Relaxed structures from a DFT study of these cases:
- Mg on In's site with added H near the interface of amorphous Al2O3 on amorphous In3GaZn2O8
- Mg on In's site near the interface of amorphous Al2O3 on amorphous In3GaZn2O8

They can include metastable forms and reference structures, such as a clean host or a free molecule. Learned potentials proposed many of the starting structures, and made any amorphous part.

A periodic cell (Al52Ga10HIn29MgO158Zn20, charge +1, net moment 1 μB), relaxed in HSE06:
271
Lattice="11 0 0 0 11 0 0 0 26.1985" pbc="T T T"
O 0.318 10.054 0.203
O 7.527 9.463 0.252
In 8.252 3.515 0.388
O 5.538 7.175 0.619
In 2.579 3.77 0.657
Zn 6.905 0.223 0.802
Zn 3.577 0.354 0.761
O 9.226 5.172 1.032
Ga 5.744 5.295 1.054
In 3.469 7.471 1.093
O 1.314 7.707 1.136
In 9.376 9.093 1.08
O 5.983 3.197 1.153
O 3.871 5.228 1.425
In 0.092 6.008 1.404
Zn 0.068 2.419 1.603
O 9.196 2.26 1.71
O 3.271 9.688 1.746
O 3.31 2.046 1.918
Zn 1.332 9.705 1.943
O 1.047 3.988 2.27
O 9.469 7.492 2.408
O 5.872 0.137 2.455
O 0.878 0.798 2.573
O 8.871 10.499 2.59
Zn 8.463 5.735 2.729
In 5.359 2.139 2.799
O 6.518 5.671 2.782
O 3.937 7.288 3.147
Zn 4.159 5.2 3.422
Ga 10.341 0.096 3.506
Ga 2.364 1.532 3.467
Zn 8.899 2.727 3.535
O 0.594 6.512 3.615
O 0.267 9.447 3.638
In 4.291 9.47 3.564
O 7.176 1.99 3.958
O 9.454 4.512 4.033
Ga 10.227 7.742 4.106
O 4.737 3.524 4.223
O 6.149 8.956 4.234
In 7.284 10.716 4.159
O 3.576 0.382 4.3
In 0.668 4.454 4.316
Zn 2.342 7.118 4.288
O 10.044 1.489 4.619
In 6.443 6.926 4.607
O 2.69 5.286 4.843
O 1.797 2.586 4.87
O 8.56 7.153 5.009
O 2.977 8.719 5.223
Zn 1.209 9.49 5.383
In 6.369 2.915 5.636
O 8.85 10.189 5.598
O 6.876 5.02 5.729
O 10.863 8.112 5.892
O 6.42 0.537 6.024
Zn 4.387 0.544 6.055
In 3.188 3.843 6.147
In 8.987 5.026 6.057
O 0.125 4.866 6.303
O 5.208 6.971 6.312
In 9.146 1.067 6.487
Zn 1.216 1.573 6.492
O 4.597 2.419 6.659
O 8.162 2.989 6.804
In 8.909 8.433 6.821
O 1.271 10.655 6.87
Zn 0.418 6.596 7.056
In 3.921 8.31 7.108
Zn 5.869 5.485 7.359
O 10.656 1.946 7.491
O 9.385 6.463 7.642
O 4.37 10.339 7.629
O 2.181 2.835 7.714
O 1.822 7.798 7.863
O 7.217 8.804 7.964
In 6.483 10.819 8.037
O 4.226 4.738 8.18
Ga 0.983 9.5 8.235
O 8.401 0.6 8.445
In 4.046 2.613 8.739
O 10.236 9.211 8.822
In 7.826 2.816 8.899
O 5.993 1.755 8.987
In 0.415 2.996 9.027
O 6.877 4.884 9.004
Zn 8.711 5.637 9.249
O 4.39 8.077 9.219
O 9.542 3.892 9.729
Zn 2.365 7.535 9.784
In 6.572 8.163 9.809
O 1.89 9.705 9.848
In 4.009 10.155 9.861
O 3.333 1.129 10.052
In 4.907 5.263 10.141
In 9.318 0.14 10.232
O 6.103 10.174 10.243
Ga 10.194 8.099 10.34
O 10.913 1.389 10.398
O 1.842 3.662 10.365
O 8.546 7.242 10.406
O 0.58 6.951 10.583
Zn 1.555 0.482 10.672
O 4.668 3.312 10.793
O 8.047 1.774 10.921
Zn 6.037 1.724 10.985
O 3.244 6.344 11.061
O 6.014 6.7 11.224
Ga 3.039 2.753 11.591
In 1.477 5.285 11.619
O 9.927 9.544 11.564
In 9.37 3.085 11.868
Zn 7.86 6.384 12.097
O 3.738 9.507 12.077
Mg 4.404 7.527 12.165
O 2.133 1.309 12.364
O 10.87 4.357 12.564
O 7.96 4.541 12.586
O 5.342 1.252 12.714
O 2.826 4.125 12.841
O 5.978 8.493 12.903
Zn 5.364 10.368 12.884
O 10.037 1.508 13.287
Ga 9.912 8.943 13.331
O 8.581 7.655 13.439
Ga 0.851 1.41 13.631
In 2.362 9.39 13.594
O 0.582 8.196 13.78
H 2.809 6.627 13.88
O 3.384 7.402 13.914
Ga 5.893 2.09 14.227
O 5.661 3.922 14.231
Al 7.525 4.237 14.268
Al 0.063 4.259 14.3
Zn 3.783 4.348 14.418
O 7.693 2.445 14.496
O 1.242 10.855 14.538
O 1.205 5.509 14.746
In 7.131 8.48 14.684
O 6.291 10.405 14.651
O 0.911 2.811 14.791
O 9.397 9.928 14.835
O 9.455 4.534 15.012
In 9.135 1.111 15.198
Al 0.692 7.119 15.199
O 7.257 5.705 15.364
O 3.097 9.38 15.59
O 5.207 1.571 15.912
O 3.965 5.801 15.877
O 10.093 7.268 15.933
O 5.577 7.667 15.95
Al 8.93 5.914 16.005
Al 3.645 7.668 15.971
Al 1.829 10.479 16.242
Al 6.096 0.057 16.279
O 2.965 3.533 16.26
Al 5.704 5.828 16.38
O 1.923 7.12 16.42
Al 9.694 9.004 16.37
Al 2.211 5.238 16.543
Al 1.188 2.607 16.575
O 7.78 0.405 16.748
O 10.334 2.023 16.713
O 8.002 8.534 16.668
O 2.053 1.102 16.837
O 0.276 9.692 16.914
Al 4.476 2.865 16.959
O 0.54 4.276 17.075
O 5.684 4.171 17.204
Al 9.732 3.537 17.444
O 5.45 9.849 17.384
Al 6.457 8.257 17.525
O 8.84 5.117 17.561
O 7.985 2.862 17.853
O 3.904 7.77 17.9
O 6.576 6.396 17.954
Al 7.204 4.435 18.125
O 2.57 10.218 18.156
Al 7.877 1.197 18.334
O 2.469 5.308 18.337
O 4.17 2.014 18.445
Al 4.081 9.423 18.4
Al 2.509 1.101 18.695
O 1.384 2.549 18.724
Al 0.811 9.601 18.657
Al 2.667 6.947 18.884
Al 1.071 4.375 19.036
O 6.433 0.591 19.165
O 10.156 3.467 19.217
O 1.301 7.999 19.176
O 10.115 9.088 19.235
O 9.305 0.851 19.334
O 6.749 8.535 19.265
O 10.995 5.747 19.439
O 0.786 0.196 19.529
Al 10.857 1.83 19.523
Al 7.164 6.799 19.696
O 7.442 4.758 19.871
Al 10.627 7.434 19.901
Al 5.043 1.552 19.966
Al 9.389 5.041 19.951
O 8.88 6.814 20.007
O 4.487 9.386 20.161
Al 6.337 10 20.317
Al 9.44 10.334 20.252
O 3.319 0.874 20.377
O 3.399 6.772 20.493
O 1.822 4.292 20.846
O 5.891 6.407 20.888
O 5.866 2.853 20.963
O 7.938 10.21 21.069
O 0.435 1.895 21.244
Al 6.082 4.653 21.336
Al 4.776 7.774 21.285
O 5.53 0.394 21.389
Al 0.928 0.184 21.454
O 2.051 9.826 21.547
Al 3.759 10.502 21.491
O 9.781 4.654 21.631
Al 2.898 5.5 21.597
O 0.088 7.445 21.616
O 10.385 10.399 21.714
O 6.112 8.818 21.961
Al 1.344 3.105 22.061
O 4.311 4.59 22.208
Al 6.463 1.707 22.305
Al 1.651 8.15 22.376
Al 0.052 5.766 22.511
O 3.573 8.243 22.573
O 8.124 2.3 22.691
Al 7.507 9.584 22.661
O 7.133 4.856 22.839
O 1.83 6.295 22.753
O 2.723 2.421 23.002
Al 8.774 4.101 22.98
O 0.595 4.045 23.305
O 3.938 10.919 23.293
O 0.976 0.413 23.416
Al 10.407 9.993 23.416
Al 4.098 3.412 23.519
O 8.931 8.904 23.463
O 6.988 0.092 23.565
O 5.541 2.395 23.69
O 9.773 5.893 23.765
Al 2.603 0.864 23.871
O 0.696 8.798 23.851
O 4.956 6.433 24.106
Al 6.504 5.763 24.245
Al 4.093 7.901 24.206
Al 8.499 1.498 24.253
Al 5.37 10.807 24.343
Al 9.2 7.385 24.413
O 9.791 0.314 24.547
O 9.31 3.36 24.595
O 7.504 7.122 24.833
O 5.337 9.1 24.803
Al 0.051 3.819 24.944
Al 0.488 0.586 25.346
O 3.977 3.389 25.303
O 2.772 8.046 25.344
O 2.306 0.604 25.543
Al 5.657 2.587 25.597
O 6.571 4.621 25.595
Al 0.97 8.402 25.617
O 7.428 1.791 25.65
O 5.158 0.76 25.83
O 0.409 2.302 25.84
O 10.212 7.773 25.796
Al 6.498 8.214 25.814
O 0.995 4.911 25.964

A periodic cell (Al52Ga10HIn29MgO158Zn20), relaxed in HSE06:
271
Lattice="11 0 0 0 11 0 0 0 26.1985" pbc="T T T"
O 0.333 10.056 0.213
O 7.537 9.463 0.251
In 8.251 3.524 0.392
O 5.537 7.182 0.612
In 2.587 3.762 0.656
Zn 6.919 0.217 0.816
Zn 3.589 0.347 0.779
O 9.241 5.176 1.037
Ga 5.746 5.301 1.048
O 5.989 3.197 1.137
In 3.473 7.474 1.108
O 1.315 7.703 1.146
In 9.377 9.085 1.095
O 3.872 5.23 1.417
In 0.103 6.005 1.432
Zn 0.06 2.441 1.616
O 9.189 2.277 1.726
O 3.266 9.68 1.762
O 3.293 2.048 1.922
Zn 1.329 9.705 1.961
O 1.046 4.006 2.286
O 5.853 0.142 2.443
O 9.454 7.497 2.434
O 0.865 0.817 2.571
O 8.853 10.505 2.586
Zn 8.461 5.737 2.732
In 5.362 2.141 2.779
O 6.522 5.677 2.764
O 3.911 7.274 3.165
Zn 4.131 5.185 3.423
Ga 10.331 0.108 3.484
Ga 2.343 1.56 3.488
Zn 8.874 2.726 3.558
O 0.564 6.525 3.643
O 0.247 9.458 3.647
In 4.247 9.456 3.607
O 7.162 1.972 3.97
O 9.434 4.513 4.044
Ga 10.188 7.751 4.149
O 4.736 3.517 4.176
O 6.13 8.943 4.192
In 7.245 10.716 4.178
O 3.5 0.358 4.308
In 0.643 4.458 4.333
Zn 2.315 7.119 4.317
O 10.03 1.475 4.622
In 6.419 6.923 4.604
O 2.675 5.286 4.844
O 1.764 2.602 4.899
O 8.524 7.162 5.038
O 2.944 8.706 5.262
Zn 1.181 9.5 5.4
In 6.301 2.912 5.628
O 8.764 10.181 5.647
O 6.83 5.026 5.704
O 10.811 8.142 5.925
O 6.299 0.509 6.002
Zn 4.292 0.547 6.07
In 8.945 5.021 6.071
In 3.101 3.927 6.25
O 0.102 4.892 6.31
O 5.211 7.025 6.337
In 9.151 1.07 6.491
Zn 1.175 1.607 6.54
O 4.5 2.442 6.622
O 8.121 2.977 6.743
In 8.828 8.438 6.9
O 1.194 10.675 6.881
Zn 0.358 6.617 7.089
In 3.883 8.296 7.182
Zn 5.858 5.521 7.356
O 10.613 2.001 7.53
O 4.278 10.34 7.646
O 9.331 6.456 7.659
O 2.12 2.865 7.776
O 1.782 7.791 7.902
In 6.41 10.791 8.018
O 4.156 4.775 8.119
O 7.191 8.809 8.163
Ga 0.936 9.49 8.233
O 8.336 0.599 8.389
In 4.023 2.617 8.72
In 7.775 2.812 8.848
O 10.178 9.204 8.811
O 5.944 1.774 8.912
O 6.827 4.825 8.93
In 0.372 3.041 9.11
Zn 8.597 5.644 9.266
O 4.311 8.099 9.31
O 9.45 3.88 9.69
Zn 2.342 7.524 9.874
O 1.79 9.722 9.858
In 3.903 10.167 9.897
O 3.231 1.167 10.041
In 9.278 0.093 10.142
In 4.806 5.276 10.104
In 6.56 8.303 10.135
O 5.99 10.355 10.209
Ga 10.152 8.088 10.345
O 10.828 1.386 10.392
O 1.82 3.765 10.433
O 8.513 7.235 10.435
O 0.536 6.953 10.598
Zn 1.451 0.458 10.703
O 4.607 3.318 10.751
Zn 5.981 1.568 10.909
O 7.977 1.679 10.87
O 3.198 6.305 11.178
O 5.977 6.549 11.182
Ga 2.999 2.693 11.494
O 9.862 9.55 11.528
In 9.255 2.969 11.816
In 1.377 5.362 11.79
O 3.699 9.497 12.024
Zn 7.816 6.392 12.123
Mg 4.52 7.595 12.193
O 2.047 1.342 12.335
O 10.874 3.999 12.402
O 6.252 8.65 12.522
O 8.008 4.542 12.574
O 5.261 1.285 12.678
Zn 5.449 10.379 12.805
O 2.935 3.961 13.018
Ga 9.902 8.957 13.297
O 10.001 1.488 13.358
O 8.661 7.583 13.49
In 2.453 9.311 13.599
Ga 0.81 1.374 13.651
H 2.386 3.548 13.717
O 0.614 8.299 13.707
O 3.705 7.25 13.948
Zn 4.1 5.245 14.01
O 0.923 5.627 13.965
Ga 5.774 2.214 14.15
O 5.665 4.069 14.117
Al 10.948 4.19 14.132
Al 7.533 4.247 14.242
O 7.605 2.458 14.462
In 7.036 8.47 14.49
O 1.349 10.862 14.521
O 1.036 2.898 14.696
O 6.282 10.394 14.654
O 9.448 9.956 14.797
Al 0.721 7.023 14.941
O 9.452 4.493 15.003
In 9.056 1.112 15.198
O 7.294 5.688 15.364
O 3.041 9.26 15.614
O 10.197 7.227 15.842
Al 3.684 7.553 15.83
O 5.204 1.605 15.856
O 5.641 7.652 15.941
O 4.086 5.717 16.008
Al 8.971 5.942 15.958
O 1.948 6.814 16.145
Al 6.092 0.078 16.233
Al 1.829 10.452 16.222
Al 9.755 8.95 16.257
O 2.96 3.475 16.397
Al 5.803 5.822 16.433
Al 1.257 2.631 16.515
O 10.388 2.07 16.611
O 8.078 8.481 16.573
Al 2.417 5.149 16.699
O 7.768 0.419 16.752
O 2.024 1.077 16.84
Al 4.523 2.867 16.948
O 0.292 9.664 16.907
O 0.618 4.301 17.039
O 5.769 4.138 17.232
Al 9.808 3.564 17.391
O 5.479 9.854 17.362
O 8.896 5.133 17.53
Al 6.557 8.291 17.455
O 8.075 2.857 17.84
O 3.846 7.738 17.854
O 6.641 6.403 17.965
Al 7.289 4.415 18.123
O 2.597 10.214 18.159
Al 7.909 1.202 18.329
Al 4.1 9.383 18.342
O 4.219 1.975 18.424
O 2.52 5.305 18.455
Al 0.828 9.597 18.643
Al 2.541 1.097 18.669
O 1.426 2.549 18.763
Al 2.705 6.957 18.947
Al 1.084 4.362 19.063
O 6.477 0.598 19.175
O 10.214 3.48 19.19
O 1.32 7.988 19.155
O 6.81 8.558 19.22
O 9.341 0.857 19.325
O 10.151 9.085 19.267
O 0.804 0.187 19.533
Al 10.896 1.832 19.519
O 0.022 5.748 19.453
Al 7.2 6.825 19.675
O 7.495 4.735 19.873
Al 10.653 7.435 19.905
Al 5.067 1.541 19.955
Al 9.421 5.039 19.955
O 8.908 6.812 20.026
O 4.52 9.367 20.133
Al 6.369 10.002 20.284
Al 9.472 10.344 20.251
O 3.34 0.872 20.375
O 3.421 6.785 20.548
O 1.824 4.305 20.892
O 5.923 6.406 20.861
O 5.887 2.847 20.961
O 7.963 10.222 21.061
O 0.449 1.89 21.254
Al 6.122 4.651 21.316
Al 4.811 7.776 21.295
Al 0.952 0.178 21.436
O 5.551 0.381 21.383
Al 3.784 10.493 21.472
O 9.814 4.641 21.637
Al 2.921 5.497 21.633
O 0.135 7.434 21.619
O 2.073 9.821 21.55
O 10.406 10.407 21.722
O 6.153 8.807 21.951
Al 1.352 3.096 22.081
O 4.34 4.584 22.213
Al 6.482 1.699 22.297
Al 1.68 8.151 22.389
Al 0.085 5.761 22.519
O 3.605 8.264 22.584
Al 7.536 9.591 22.648
O 8.141 2.299 22.695
O 7.156 4.859 22.833
O 1.862 6.299 22.794
O 2.736 2.413 23.01
Al 8.795 4.099 22.98
O 0.612 4.041 23.327
O 3.958 10.92 23.286
O 0.989 0.405 23.43
Al 10.437 10.008 23.421
Al 4.119 3.4 23.514
O 8.956 8.914 23.461
O 7.008 0.091 23.562
O 5.559 2.381 23.689
O 9.795 5.903 23.763
Al 2.62 0.852 23.873
O 0.714 8.797 23.86
O 4.977 6.442 24.093
Al 6.523 5.769 24.237
Al 4.107 7.905 24.217
Al 8.51 1.496 24.257
Al 5.386 10.809 24.338
Al 9.218 7.396 24.41
O 9.807 0.321 24.558
O 9.32 3.365 24.603
O 7.52 7.131 24.827
O 5.35 9.105 24.805
Al 0.059 3.822 24.961
O 3.994 3.387 25.299
Al 0.506 0.589 25.36
O 2.784 8.048 25.356
O 2.325 0.606 25.549
Al 5.665 2.572 25.594
O 6.589 4.638 25.595
Al 0.979 8.403 25.628
O 7.439 1.789 25.653
O 5.166 0.754 25.83
O 10.217 7.782 25.803
Al 6.509 8.216 25.811
O 0.421 2.305 25.857
O 1.004 4.912 25.979

A periodic cell (Al52Ga10HIn29MgO158Zn20, charge -2), relaxed in HSE06:
271
Lattice="11 0 0 0 11 0 0 0 26.1985" pbc="T T T"
O 7.541 9.467 0.229
O 0.329 10.057 0.199
In 8.243 3.534 0.38
In 2.588 3.764 0.648
O 5.537 7.2 0.607
Zn 6.927 0.221 0.802
Zn 3.584 0.349 0.768
O 9.242 5.178 1.029
Ga 5.748 5.317 1.038
O 5.983 3.192 1.112
In 3.469 7.482 1.096
O 1.309 7.706 1.125
In 9.379 9.084 1.077
O 3.874 5.237 1.4
In 0.104 6.003 1.421
Zn 0.057 2.433 1.605
O 9.184 2.286 1.71
O 3.264 9.681 1.751
O 3.288 2.047 1.908
Zn 1.327 9.71 1.955
O 1.049 4 2.264
O 5.858 0.141 2.42
O 9.465 7.496 2.41
O 0.866 0.816 2.561
O 8.861 10.506 2.566
O 6.533 5.684 2.739
Zn 8.473 5.728 2.741
In 5.37 2.137 2.764
O 3.899 7.276 3.148
Zn 4.141 5.185 3.42
Ga 10.332 0.096 3.489
Ga 2.342 1.564 3.487
Zn 8.878 2.722 3.556
O 0.567 6.515 3.615
In 4.24 9.448 3.609
O 0.256 9.455 3.637
O 7.165 1.972 3.943
O 9.449 4.506 4.037
O 4.76 3.52 4.142
Ga 10.191 7.744 4.135
O 6.132 8.943 4.176
In 7.252 10.722 4.178
O 3.508 0.359 4.285
In 0.656 4.447 4.323
Zn 2.308 7.109 4.313
O 10.039 1.476 4.607
In 6.437 6.917 4.603
O 2.683 5.275 4.828
O 1.766 2.599 4.899
O 8.531 7.171 5.008
O 2.921 8.704 5.245
Zn 1.169 9.503 5.424
In 6.309 2.905 5.626
O 8.788 10.191 5.626
O 6.859 5.019 5.669
O 10.811 8.133 5.903
O 6.308 0.529 5.972
Zn 4.296 0.563 6.056
In 8.962 4.973 6.094
In 3.092 3.975 6.305
O 0.129 4.909 6.282
O 5.173 6.969 6.281
In 9.217 1.063 6.511
Zn 1.187 1.645 6.59
O 4.491 2.46 6.6
O 8.143 2.95 6.703
In 8.845 8.43 6.896
O 1.063 10.699 6.888
Zn 0.353 6.621 7.1
In 3.889 8.268 7.164
Zn 5.9 5.523 7.358
O 10.609 2.142 7.514
O 4.298 10.303 7.549
O 9.357 6.44 7.643
O 2.136 2.884 7.808
O 1.751 7.809 7.894
In 6.441 10.795 7.981
O 4.158 4.8 8.079
O 7.184 8.783 8.09
Ga 0.887 9.51 8.262
O 8.391 0.58 8.39
In 4.05 2.584 8.734
In 7.835 2.817 8.849
O 6.93 4.791 8.814
O 10.144 9.163 8.847
O 6.003 1.802 8.867
In 0.389 3.051 9.19
O 4.363 8.08 9.241
Zn 8.633 5.632 9.28
O 9.47 3.871 9.768
In 3.928 10.097 9.849
O 3.295 1.043 9.878
Zn 2.162 7.6 9.902
O 1.774 9.682 9.863
In 4.581 5.337 10.084
In 6.546 8.281 10.086
O 6.021 10.393 10.082
In 9.314 0.088 10.185
O 10.932 1.302 10.331
Ga 10.073 8.069 10.423
O 1.81 3.878 10.451
O 8.457 7.186 10.462
Zn 1.615 0.519 10.711
O 4.575 3.341 10.688
O 0.438 6.924 10.685
Zn 6.018 1.446 10.847
O 8.024 1.668 10.878
O 3.104 6.469 11.122
O 5.933 6.483 11.06
O 9.78 9.531 11.582
Ga 3.016 2.992 11.668
In 9.241 2.927 11.952
In 1.37 5.394 11.955
O 3.632 9.579 11.992
Zn 7.672 6.263 12.142
Mg 4.46 7.592 12.148
O 6.16 8.738 12.224
O 2.176 1.487 12.31
O 10.923 3.866 12.524
O 5.369 1.301 12.664
O 8.116 4.522 12.801
Zn 5.354 10.397 12.79
O 3.026 4.338 12.911
O 10.087 1.35 13.325
Ga 9.786 8.943 13.373
O 8.528 7.595 13.491
Ga 0.913 1.447 13.608
H 5.836 6.411 13.561
In 2.425 9.27 13.623
O 0.523 8.319 13.787
Zn 4.379 5.194 13.912
O 3.605 7.514 13.949
O 0.724 5.639 14.043
Ga 5.905 2.144 14.172
In 6.639 8.128 14.194
Al 10.931 4.115 14.271
O 7.733 2.312 14.449
O 5.83 3.956 14.397
Al 7.719 4.165 14.499
O 1.403 10.895 14.478
O 6.188 10.146 14.626
O 0.986 2.818 14.817
O 9.428 9.933 14.907
Al 0.656 7.031 15.01
In 9.219 1.07 15.237
O 9.473 4.137 15.309
O 7.391 5.632 15.59
O 3.04 9.302 15.723
Al 3.642 7.574 15.817
O 5.277 1.505 15.86
O 4.078 5.723 15.9
O 10.208 7.248 15.978
O 5.64 7.608 16.011
O 1.948 6.811 16.15
Al 1.816 10.481 16.177
Al 6.133 10.95 16.165
Al 9.77 8.971 16.347
O 2.999 3.439 16.428
Al 5.764 5.756 16.438
Al 8.708 6.441 16.485
Al 1.301 2.597 16.586
Al 2.451 5.122 16.637
O 7.798 0.311 16.738
O 10.441 1.969 16.79
O 8.196 8.2 16.844
O 2.097 1.047 16.857
Al 4.552 2.794 16.919
O 0.315 9.711 16.926
O 0.656 4.307 17.015
Al 9.797 3.638 17.164
O 5.709 4.121 17.309
O 5.518 9.818 17.391
Al 6.52 8.246 17.497
O 8.049 2.869 17.734
O 8.919 5.196 17.741
O 3.855 7.723 17.869
O 6.621 6.365 18.006
Al 7.261 4.393 18.15
Al 7.904 1.208 18.261
Al 4.098 9.373 18.328
O 2.616 10.226 18.278
O 4.243 1.927 18.419
O 2.533 5.3 18.413
Al 0.859 9.614 18.648
Al 2.573 1.09 18.674
O 1.458 2.548 18.721
Al 2.688 6.944 18.924
Al 1.066 4.367 18.98
O 10.23 3.502 19.096
O 6.496 0.61 19.176
O 1.318 7.996 19.156
O 10.151 9.1 19.248
O 9.303 0.878 19.31
O 6.771 8.525 19.262
Al 10.869 1.853 19.396
O 0.056 5.775 19.445
O 0.763 0.203 19.513
Al 7.189 6.802 19.712
Al 9.432 5.037 19.827
O 7.454 4.715 19.902
Al 10.647 7.45 19.89
Al 5.077 1.539 19.951
O 8.905 6.815 20.008
O 4.519 9.378 20.141
Al 9.467 10.37 20.223
Al 6.365 10.012 20.267
O 3.326 0.911 20.41
O 3.417 6.79 20.531
O 1.829 4.309 20.862
O 5.912 6.406 20.898
O 5.87 2.842 20.974
O 7.962 10.204 21.044
O 0.427 1.913 21.191
Al 6.118 4.644 21.313
Al 4.802 7.791 21.28
Al 0.934 0.21 21.381
O 5.552 0.377 21.377
O 2.053 9.844 21.54
Al 3.769 10.505 21.457
O 9.798 4.658 21.564
Al 2.912 5.497 21.606
O 0.11 7.465 21.608
O 10.394 10.432 21.703
Al 1.333 3.102 22.032
O 6.139 8.806 21.98
O 4.328 4.59 22.214
Al 6.482 1.694 22.29
Al 1.665 8.161 22.366
Al 0.061 5.765 22.45
O 3.584 8.267 22.573
Al 7.533 9.595 22.634
O 8.14 2.306 22.678
O 7.15 4.855 22.834
O 1.837 6.301 22.757
Al 8.806 4.123 22.934
O 2.711 2.423 23.001
O 0.58 4.037 23.287
O 3.944 10.925 23.274
O 0.966 0.422 23.422
O 8.96 8.93 23.447
Al 10.44 10.031 23.397
O 6.999 0.096 23.546
Al 4.105 3.394 23.498
O 5.548 2.377 23.681
O 9.773 5.907 23.71
O 0.713 8.813 23.846
Al 2.601 0.856 23.85
O 4.972 6.451 24.105
Al 8.523 1.529 24.244
Al 6.521 5.778 24.224
Al 4.099 7.914 24.201
Al 5.378 10.813 24.317
Al 9.218 7.402 24.376
O 9.797 0.331 24.552
O 9.316 3.376 24.58
O 7.519 7.145 24.804
O 5.336 9.114 24.801
Al 0.059 3.821 24.932
Al 0.499 0.592 25.344
O 3.988 3.386 25.285
O 2.778 8.051 25.342
O 2.321 0.605 25.532
O 7.437 1.797 25.634
Al 5.654 2.562 25.581
O 6.595 4.665 25.595
Al 0.973 8.406 25.609
O 5.162 0.752 25.815
O 0.414 2.307 25.84
O 10.215 7.778 25.774
Al 6.505 8.224 25.792
O 1.002 4.91 25.955
